Relaxed structures: Fm-3m Pt(100) on Fd-3m NdMg2(100)

5 cells of Pt(100) on 1 of NdMg2(100), with [031] along [011]; the film is strained by −1.7% and −1.7% in the plane and +2.6% along its normal. The learned potential PET-MAD placed the film on the substrate, for up to three pairs of terminations. DFT then relaxed up to 6 Å on each side of the interface, with the rest of the substrate held and the rest of the film rigid, and the same atoms of each slab alone.

The interface (Mg12Nd6Pt30), relaxed in r2SCAN+rVV10:
48
Lattice="6.1185 0 0 0 6.1185 0 0 0 38.4" pbc="T T F"
Mg 1.532 3.057 7.645
Mg 4.578 3.06 7.644
Nd 3.049 6.113 8.683
Mg 6.113 1.512 9.726
Mg 6.116 4.606 9.726
Nd 3.053 3.063 10.698
Mg 1.532 0.002 11.899
Mg 4.586 6.116 11.904
Nd 0 3.059 13.007
Mg 3.059 1.53 14.088
Mg 3.059 4.589 14.088
Nd 6.108 0.005 15.265
Mg 1.398 3.091 16.039
Mg 4.621 3.02 16.165
Nd 3.113 6.058 17.966
Mg 6.061 4.585 18.475
Mg 5.965 1.48 18.768
Nd 2.752 2.924 18.819
Pt 1.753 0.847 20.523
Pt 0.53 3.326 20.697
Pt 5.419 5.76 20.67
Pt 4.285 2.039 20.834
Pt 2.991 4.678 20.784
Pt 1.154 5.189 22.747
Pt 3.605 0.296 22.819
Pt 6.101 1.488 22.795
Pt 2.376 2.722 22.75
Pt 4.841 3.953 22.784
Pt 1.78 0.895 24.79
Pt 4.226 2.13 24.787
Pt 0.559 3.34 24.777
Pt 2.992 4.567 24.773
Pt 5.453 5.782 24.782
Pt 3.613 0.282 26.778
Pt 6.061 1.506 26.778
Pt 2.39 2.73 26.778
Pt 4.837 3.954 26.778
Pt 1.166 5.177 26.778
Pt 1.777 0.893 28.789
Pt 4.224 2.117 28.789
Pt 0.553 3.34 28.789
Pt 3.001 4.564 28.789
Pt 5.448 5.788 28.789
Pt 3.61 0.282 30.75
Pt 6.058 1.505 30.75
Pt 2.387 2.729 30.75
Pt 4.834 3.953 30.75
Pt 1.163 5.177 30.75

The strained slab of Fm-3m Pt(100) alone (Pt30), relaxed in r2SCAN+rVV10:
30
Lattice="6.1185 0 0 0 6.1185 0 0 0 23.04" pbc="T T F"
Pt 1.746 0.874 6.562
Pt 4.193 2.098 6.562
Pt 0.522 3.321 6.562
Pt 2.97 4.545 6.562
Pt 5.417 5.769 6.562
Pt 3.582 0.262 8.518
Pt 6.029 1.486 8.518
Pt 2.358 2.71 8.518
Pt 4.806 3.933 8.518
Pt 1.134 5.157 8.518
Pt 1.746 0.874 10.514
Pt 4.194 2.098 10.514
Pt 0.523 3.321 10.514
Pt 2.97 4.545 10.514
Pt 5.418 5.769 10.514
Pt 3.583 0.262 12.521
Pt 6.03 1.486 12.521
Pt 2.359 2.71 12.521
Pt 4.806 3.933 12.521
Pt 1.135 5.157 12.521
Pt 1.746 0.873 14.532
Pt 4.194 2.096 14.532
Pt 0.522 3.32 14.532
Pt 2.97 4.544 14.532
Pt 5.417 5.768 14.532
Pt 3.58 0.262 16.493
Pt 6.027 1.485 16.493
Pt 2.356 2.709 16.493
Pt 4.803 3.933 16.493
Pt 1.132 5.156 16.493

The interface (Mg12Nd6Pt30), relaxed in r2SCAN+rVV10:
48
Lattice="6.1185 0 0 0 6.1185 0 0 0 38.4" pbc="T T F"
Mg 1.835 3.052 7.369
Nd 3.087 6.111 8.378
Mg 0.002 1.533 9.306
Mg 0.003 4.58 9.306
Nd 3.023 3.06 10.39
Mg 1.531 0 11.515
Mg 4.593 6.117 11.514
Nd 6.115 3.058 12.633
Mg 3.059 1.53 13.699
Mg 3.059 4.589 13.699
Nd 6.05 0.029 15.347
Mg 1.395 3.058 15.706
Mg 4.54 3.101 16.001
Nd 3.063 0.015 16.563
Mg 5.205 1.657 18.642
Nd 2.3 3.224 18.807
Mg 5.108 4.76 18.971
Mg 1.391 0.066 19.223
Pt 4.421 2.918 20.817
Pt 3.235 5.386 20.802
Pt 0.713 4.166 20.929
Pt 5.62 0.502 20.963
Pt 1.976 1.719 21.084
Pt 3.801 1.099 22.997
Pt 0.108 2.348 23.007
Pt 2.594 3.578 22.984
Pt 4.995 4.776 22.977
Pt 1.345 5.97 23.01
Pt 5.625 0.496 24.994
Pt 1.963 1.722 24.989
Pt 4.409 2.947 24.994
Pt 0.731 4.165 24.997
Pt 3.178 5.39 25.002
Pt 3.795 1.111 26.989
Pt 0.124 2.335 26.989
Pt 2.571 3.558 26.989
Pt 5.019 4.782 26.989
Pt 1.348 6.006 26.989
Pt 5.63 0.498 29.001
Pt 1.959 1.722 29.001
Pt 4.406 2.945 29.001
Pt 0.735 4.169 29.001
Pt 3.183 5.393 29.001
Pt 3.792 1.11 30.962
Pt 0.121 2.334 30.962
Pt 2.569 3.558 30.962
Pt 5.016 4.781 30.962
Pt 1.345 6.005 30.962

The interface (Mg12Nd6Pt30), relaxed in r2SCAN+rVV10:
48
Lattice="6.1185 0 0 0 6.1185 0 0 0 38.4" pbc="T T F"
Nd 0.006 6.113 7.464
Mg 1.542 3.056 8.233
Mg 4.567 3.055 8.236
Nd 3.058 6.112 9.307
Mg 0.001 1.525 10.448
Mg 0.004 4.592 10.45
Nd 3.056 3.062 11.535
Mg 1.53 0 12.633
Mg 4.589 0 12.633
Nd 0 3.059 13.714
Mg 3.059 1.521 14.839
Mg 3.06 4.603 14.841
Nd 0 0.003 15.837
Mg 1.511 3.034 16.949
Mg 4.609 3.091 16.951
Nd 3.062 0.003 18.582
Mg 5.851 1.47 19.07
Mg 0.274 4.654 19.07
Pt 3.677 1.888 20.698
Pt 2.448 4.233 20.694
Pt 1.277 0.584 20.872
Pt 4.847 5.537 20.873
Pt 0.003 3.061 21.045
Pt 3.062 0.001 22.888
Pt 5.483 1.214 22.922
Pt 1.871 2.431 22.891
Pt 4.253 3.691 22.891
Pt 0.642 4.908 22.922
Pt 1.226 0.608 24.911
Pt 3.666 1.843 24.901
Pt 0.003 3.061 24.894
Pt 2.458 4.279 24.901
Pt 4.898 5.513 24.911
Pt 3.061 0.001 26.901
Pt 5.509 1.225 26.901
Pt 1.838 2.449 26.901
Pt 4.285 3.672 26.901
Pt 0.614 4.896 26.901
Pt 1.225 0.612 28.913
Pt 3.672 1.835 28.913
Pt 0.001 3.059 28.913
Pt 2.449 4.283 28.913
Pt 4.896 5.506 28.913
Pt 3.059 0 30.874
Pt 5.506 1.224 30.874
Pt 1.835 2.448 30.874
Pt 4.282 3.672 30.874
Pt 0.611 4.895 30.874
